Relaxed crystal structures

MgZr3O (Cmcm), relaxed in r2SCAN:
{"group": "Cmcm", "cell": {"a": 3.322, "b": 11.809, "c": 9.435}, "sites": [["Mg", "4c", 0, 0.2521, 0.25], ["Zr", "4c", 0, 0.9759, 0.25], ["Zr", "8f", 0, 0.3755, 0.5249], ["O", "4a", 0, 0, 0]]}

MgHf3O (Cmcm), relaxed in r2SCAN:
{"group": "Cmcm", "cell": {"a": 3.241, "b": 11.566, "c": 9.474}, "sites": [["Mg", "4c", 0, 0.2507, 0.25], ["Hf", "4c", 0, 0.98, 0.25], ["Hf", "8f", 0, 0.3724, 0.5205], ["O", "4a", 0, 0, 0]]}

CaZr3O (Cmcm), relaxed in r2SCAN:
{"group": "Cmcm", "cell": {"a": 3.288, "b": 13.141, "c": 9.628}, "sites": [["Ca", "4c", 0, 0.2516, 0.25], ["Zr", "4c", 0, 0.9948, 0.25], ["Zr", "8f", 0, 0.3883, 0.5051], ["O", "4a", 0, 0, 0]]}

MgTi3O (Cmcm), relaxed in r2SCAN:
{"group": "Cmcm", "cell": {"a": 3.014, "b": 11.234, "c": 8.763}, "sites": [["Mg", "4c", 0, 0.2526, 0.25], ["Ti", "4c", 0, 0.9839, 0.25], ["Ti", "8f", 0, 0.3795, 0.5185], ["O", "4a", 0, 0, 0]]}

CaHf3O (Cmcm), relaxed in r2SCAN:
{"group": "Cmcm", "cell": {"a": 3.196, "b": 12.557, "c": 9.841}, "sites": [["Ca", "4c", 0, 0.2514, 0.25], ["Hf", "4c", 0, 0.9951, 0.25], ["Hf", "8f", 0, 0.3822, 0.5046], ["O", "4a", 0, 0, 0]]}

MgZr3 (Cmcm), relaxed in r2SCAN:
{"group": "Cmcm", "cell": {"a": 3.162, "b": 11.729, "c": 9.927}, "sites": [["Mg", "4c", 0, 0.2536, 0.25], ["Zr", "4c", 0, 0.9911, 0.25], ["Zr", "8f", 0, 0.3737, 0.5256]]}
